Relaxed structures: Pm-3m ScAl3(110) on P6/mmm YGa2(10-11)

4 cells of ScAl3(110) on 4 of YGa2(10-11), with [1-10] along [11-2-3]; the film is strained by +1.4% and −4.6% in the plane and +1.4% along its normal. The learned potential PET-MAD placed the film on the substrate, for up to three pairs of terminations. DFT then relaxed up to 6 Å on each side of the interface, with the rest of the substrate held and the rest of the film rigid, and the same atoms of each slab alone.

The interface (48 Al, 40 Ga, 16 Sc and 20 Y atoms), relaxed in r2SCAN+rVV10:
124
Lattice="-2.0819 5.4681 0 -14.5733 -5.4681 0 0 0 38.4" pbc="T T F"
Ga -12.502 -2.125 7.348
Ga -8.338 -2.125 7.348
Ga -6.256 3.343 7.348
Ga -2.092 3.343 7.348
Y -14.584 -4.147 7.747
Y -12.502 1.321 7.747
Y -8.338 1.321 7.747
Y -4.175 1.321 7.747
Ga -14.583 -0.989 7.998
Ga -10.419 -0.989 7.998
Ga -6.255 -0.989 7.998
Ga -4.174 4.479 7.998
Ga -14.578 0.596 9.931
Ga -10.414 0.596 9.931
Ga -6.25 0.596 9.931
Ga -2.086 0.596 9.931
Y -12.492 -1.661 10.434
Y -8.328 -1.661 10.434
Y -6.246 3.807 10.434
Y -2.082 3.807 10.434
Ga -14.578 -4.027 10.858
Ga -12.496 1.442 10.858
Ga -8.332 1.442 10.858
Ga -4.168 1.442 10.858
Ga -14.573 -2.418 12.648
Ga -10.409 -2.418 12.648
Ga -8.328 3.05 12.648
Ga -4.164 3.05 12.648
Y -14.573 0.712 13.1
Y -10.409 0.712 13.1
Y -6.246 0.712 13.1
Y -2.082 0.712 13.1
Ga -12.491 -1.626 13.552
Ga -8.328 -1.626 13.552
Ga -6.246 3.843 13.552
Ga -2.082 3.843 13.552
Ga -14.574 -5.449 15.333
Ga -4.147 0.014 15.298
Ga -8.309 -0.057 15.384
Ga -12.48 -0.042 15.367
Y -14.592 -2.333 15.77
Y -8.322 3.075 15.844
Y -4.202 3.154 15.797
Y -10.364 -2.372 15.88
Ga -2.088 0.827 16.228
Ga -12.492 -4.619 16.27
Ga -6.204 0.749 16.254
Ga -10.387 0.778 16.264
Ga -6.262 2.418 18.037
Ga -2.183 2.47 18.021
Ga -12.536 -2.978 18.206
Ga -10.465 2.252 18.239
Y -12.582 0.202 18.404
Y -14.566 -5.29 18.47
Y -7.925 -0.223 18.488
Y -4.103 0.139 18.455
Ga -14.714 -1.984 18.755
Ga -10.493 -1.814 19.048
Ga -4.282 3.429 19.067
Ga -8.366 2.685 19.39
Al -12.366 -4.044 20.774
Sc -6.165 1.701 20.846
Al -8.751 -2.425 20.891
Al -1.664 -0.022 20.918
Sc -9.92 0.296 20.861
Sc -2.376 2.77 20.86
Sc -13.482 -1.321 20.994
Al -5.285 -1.038 20.979
Al -11.114 -1.898 22.332
Al -15.862 -0.513 22.287
Al -7.537 -0.403 22.31
Al -12.206 0.848 22.29
Al -3.844 0.843 22.326
Al -8.533 2.284 22.347
Al -14.75 -3.353 22.359
Al -4.84 3.541 22.428
Sc -12.435 -3.948 23.793
Sc -8.796 -2.561 23.801
Al -13.48 -1.215 23.826
Al -9.857 0.186 23.788
Al -6.199 1.551 23.799
Al -2.504 2.88 23.812
Sc -5.165 -1.184 23.853
Sc -1.509 0.144 23.861
Al -14.77 -3.256 25.291
Al -11.136 -1.878 25.263
Al -15.806 -0.533 25.28
Al -7.509 -0.492 25.267
Al -12.178 0.846 25.274
Al -3.849 0.861 25.283
Al -8.541 2.225 25.277
Al -4.88 3.57 25.284
Sc -13.475 -1.201 26.748
Sc -9.832 0.166 26.748
Sc -6.188 1.533 26.748
Sc -2.545 2.9 26.748
Al -12.433 -3.936 26.755
Al -8.79 -2.569 26.755
Al -5.146 -1.202 26.755
Al -1.503 0.165 26.755
Al -14.785 -3.226 28.243
Al -11.141 -1.859 28.243
Al -15.807 -0.544 28.242
Al -7.498 -0.492 28.243
Al -12.164 0.823 28.242
Al -3.855 0.875 28.243
Al -8.521 2.19 28.242
Al -4.877 3.557 28.242
Sc -12.435 -3.936 29.645
Sc -8.792 -2.569 29.645
Sc -5.149 -1.202 29.645
Sc -1.505 0.165 29.645
Al -13.474 -1.2 29.808
Al -9.831 0.167 29.808
Al -6.187 1.534 29.808
Al -2.544 2.901 29.808
Al -14.806 -3.175 31.099
Al -11.163 -1.808 31.099
Al -15.787 -0.6 31.096
Al -7.52 -0.441 31.099
Al -12.143 0.768 31.096
Al -3.876 0.926 31.099
Al -8.5 2.135 31.096
Al -4.857 3.502 31.096

The strained slab of Pm-3m ScAl3(110) alone (48 Al and 16 Sc atoms), relaxed in r2SCAN+rVV10:
64
Lattice="-2.0819 5.4681 0 -14.5733 -5.4681 0 0 0 24" pbc="T T F"
Al -12.433 -3.891 6.926
Al -8.79 -2.524 6.926
Sc -13.475 -1.157 6.903
Al -5.147 -1.157 6.926
Sc -9.831 0.21 6.903
Al -1.503 0.21 6.926
Sc -6.188 1.577 6.903
Sc -2.545 2.944 6.903
Al -15.816 -0.476 8.35
Al -12.172 0.891 8.35
Al -8.529 2.258 8.35
Al -4.886 3.625 8.35
Al -14.776 -3.206 8.35
Al -11.133 -1.839 8.35
Al -7.49 -0.472 8.35
Al -3.846 0.895 8.35
Al -13.474 -1.158 9.825
Al -9.831 0.209 9.825
Al -6.187 1.576 9.825
Al -2.544 2.943 9.825
Sc -12.433 -3.893 9.889
Sc -8.789 -2.525 9.889
Sc -5.146 -1.158 9.889
Sc -1.503 0.209 9.889
Al -14.781 -3.192 11.291
Al -11.138 -1.825 11.291
Al -15.809 -0.493 11.29
Al -7.495 -0.458 11.291
Al -12.166 0.874 11.29
Al -3.851 0.909 11.291
Al -8.523 2.241 11.29
Al -4.879 3.608 11.29
Al -12.432 -3.895 12.77
Al -8.788 -2.528 12.77
Sc -13.473 -1.159 12.763
Al -5.145 -1.161 12.77
Sc -9.83 0.208 12.763
Al -1.502 0.207 12.77
Sc -6.187 1.575 12.763
Sc -2.544 2.942 12.763
Al -14.783 -3.185 14.258
Al -11.14 -1.818 14.258
Al -15.806 -0.502 14.257
Al -7.497 -0.451 14.258
Al -12.162 0.865 14.257
Al -3.853 0.916 14.258
Al -8.519 2.232 14.257
Al -4.876 3.599 14.257
Sc -12.434 -3.894 15.66
Sc -8.79 -2.527 15.66
Sc -5.147 -1.16 15.66
Sc -1.504 0.207 15.66
Al -13.472 -1.159 15.823
Al -9.829 0.208 15.823
Al -6.186 1.575 15.823
Al -2.542 2.942 15.823
Al -14.805 -3.134 17.114
Al -11.161 -1.767 17.114
Al -15.785 -0.558 17.111
Al -7.518 -0.4 17.114
Al -12.142 0.809 17.111
Al -3.875 0.967 17.114
Al -8.498 2.176 17.111
Al -4.855 3.543 17.111

The interface (48 Al, 40 Ga, 16 Sc and 20 Y atoms), relaxed in r2SCAN+rVV10:
124
Lattice="-2.0819 5.4681 0 -14.5733 -5.4681 0 0 0 38.4" pbc="T T F"
Ga -12.502 -2.125 7.44
Ga -8.338 -2.125 7.44
Ga -6.256 3.343 7.44
Ga -2.092 3.343 7.44
Y -14.584 -4.147 7.839
Y -12.502 1.321 7.839
Y -8.338 1.321 7.839
Y -4.175 1.321 7.839
Ga -14.583 -0.989 8.09
Ga -10.419 -0.989 8.09
Ga -6.255 -0.989 8.09
Ga -4.174 4.479 8.09
Ga -14.578 0.596 10.024
Ga -10.414 0.596 10.024
Ga -6.25 0.596 10.024
Ga -2.086 0.596 10.024
Y -12.492 -1.661 10.526
Y -8.328 -1.661 10.526
Y -6.246 3.807 10.526
Y -2.082 3.807 10.526
Ga -14.578 -4.027 10.951
Ga -12.496 1.442 10.951
Ga -8.332 1.442 10.951
Ga -4.168 1.442 10.951
Ga -14.573 -2.418 12.741
Ga -10.409 -2.418 12.741
Ga -8.328 3.05 12.741
Ga -4.164 3.05 12.741
Y -14.573 0.712 13.192
Y -10.409 0.712 13.192
Y -6.246 0.712 13.192
Y -2.082 0.712 13.192
Ga -12.491 -1.626 13.644
Ga -8.328 -1.626 13.644
Ga -6.246 3.843 13.644
Ga -2.082 3.843 13.644
Ga -12.447 0.021 15.396
Ga -8.304 -0.008 15.414
Ga -4.163 0.03 15.41
Ga -0.019 0.009 15.412
Y -14.573 -2.431 15.795
Y -6.291 -2.331 15.928
Y -4.173 3.166 15.912
Y -10.374 -2.445 15.974
Ga -6.259 0.812 16.337
Ga -2.096 0.877 16.347
Ga -14.554 0.56 16.448
Ga -10.348 0.661 16.408
Ga -12.597 -3.049 17.94
Ga -6.322 2.594 17.996
Ga -8.326 -3.111 18.151
Ga -2.16 2.489 18.352
Y -4.196 0.257 18.477
Y -0.115 0.211 18.588
Ga -14.597 -1.755 18.658
Y -12.061 -0.291 18.717
Y -8.176 0.221 18.744
Ga -4.345 3.627 18.981
Ga -6.339 -2.028 19.132
Ga -10.554 -2.935 19.307
Al -13.188 -2.999 20.633
Al -6.58 2.4 20.637
Al -14.327 -0.236 20.748
Al -10.419 1.245 20.708
Al -1.952 1.345 20.779
Al -9.517 -1.35 20.891
Al -5.8 -0.157 20.867
Al -2.827 3.889 20.963
Sc -3.306 -0.864 22.113
Al -11.864 -0.835 22.093
Al -8.081 0.53 22.117
Al -4.321 1.86 22.059
Sc -10.742 -3.582 22.158
Sc -7.037 -2.239 22.191
Al -15.304 -2.235 22.31
Sc -14.315 -4.93 22.386
Al -9.42 -1.506 23.623
Al -5.708 -0.195 23.615
Al -10.451 1.201 23.61
Al -6.74 2.55 23.584
Al -13.009 -2.886 23.718
Al -14.065 -0.153 23.72
Al -2.101 1.183 23.699
Al -3.135 3.921 23.711
Al -10.672 -3.56 25.112
Al -7.039 -2.219 25.092
Al -3.396 -0.868 25.097
Sc -11.732 -0.828 25.125
Sc -8.08 0.524 25.087
Sc -4.444 1.861 25.108
Al -14.336 -4.958 25.183
Sc -15.367 -2.225 25.167
Al -13.031 -2.888 26.607
Al -9.387 -1.521 26.607
Al -14.063 -0.178 26.605
Al -5.744 -0.154 26.607
Al -10.42 1.189 26.605
Al -2.101 1.213 26.607
Al -6.777 2.556 26.605
Al -3.133 3.923 26.605
Sc -14.328 -4.95 27.999
Sc -10.685 -3.583 27.999
Sc -7.042 -2.216 27.999
Sc -3.398 -0.849 27.999
Al -15.37 -2.217 28.083
Al -11.727 -0.849 28.083
Al -8.083 0.517 28.083
Al -4.44 1.885 28.083
Al -13.024 -2.907 29.553
Al -9.38 -1.54 29.553
Al -14.071 -0.155 29.552
Al -5.737 -0.173 29.553
Al -10.428 1.212 29.552
Al -2.094 1.194 29.553
Al -6.784 2.579 29.552
Al -3.141 3.946 29.552
Al -14.328 -4.947 30.991
Al -10.685 -3.58 30.991
Sc -15.373 -2.211 31.017
Al -7.041 -2.213 30.991
Sc -11.73 -0.844 31.017
Al -3.398 -0.846 30.991
Sc -8.086 0.523 31.017
Sc -4.443 1.89 31.017

The strained slab of Pm-3m ScAl3(110) alone (48 Al and 16 Sc atoms), relaxed in r2SCAN+rVV10:
64
Lattice="-2.0819 5.4681 0 -14.5733 -5.4681 0 0 0 24" pbc="T T F"
Al -13.07 -2.817 6.867
Al -9.428 -1.45 6.867
Al -14.042 -0.265 6.869
Al -5.784 -0.083 6.867
Al -10.399 1.102 6.868
Al -2.14 1.284 6.867
Al -6.756 2.469 6.868
Al -3.112 3.836 6.868
Al -15.378 -2.224 8.193
Al -11.735 -0.857 8.194
Al -8.092 0.51 8.193
Al -4.448 1.877 8.193
Sc -14.337 -4.958 8.322
Sc -10.694 -3.591 8.323
Sc -7.051 -2.224 8.322
Sc -3.407 -0.857 8.322
Al -13.047 -2.876 9.74
Al -9.404 -1.509 9.74
Al -14.065 -0.205 9.74
Al -5.761 -0.142 9.74
Al -10.422 1.162 9.74
Al -2.117 1.225 9.74
Al -6.779 2.529 9.74
Al -3.135 3.896 9.74
Al -14.337 -4.958 11.209
Al -10.694 -3.591 11.209
Sc -15.378 -2.224 11.246
Al -7.05 -2.224 11.209
Sc -11.734 -0.857 11.246
Al -3.407 -0.857 11.209
Sc -8.091 0.51 11.246
Sc -4.448 1.877 11.246
Al -13.039 -2.896 12.704
Al -9.396 -1.529 12.704
Al -14.072 -0.185 12.702
Al -5.753 -0.162 12.704
Al -10.429 1.182 12.702
Al -2.11 1.205 12.704
Al -6.786 2.549 12.702
Al -3.142 3.916 12.702
Sc -14.337 -4.957 14.097
Sc -10.694 -3.59 14.097
Sc -7.051 -2.223 14.097
Sc -3.407 -0.856 14.097
Al -15.379 -2.224 14.18
Al -11.736 -0.857 14.18
Al -8.092 0.51 14.18
Al -4.449 1.877 14.18
Al -14.08 -0.163 15.65
Al -10.437 1.204 15.65
Al -6.793 2.571 15.65
Al -3.15 3.938 15.65
Al -13.033 -2.914 15.65
Al -9.389 -1.547 15.65
Al -5.746 -0.18 15.65
Al -2.103 1.187 15.65
Al -14.337 -4.954 17.089
Al -10.694 -3.587 17.089
Sc -15.382 -2.219 17.114
Al -7.05 -2.22 17.089
Sc -11.739 -0.852 17.114
Al -3.407 -0.853 17.089
Sc -8.095 0.515 17.114
Sc -4.452 1.882 17.114
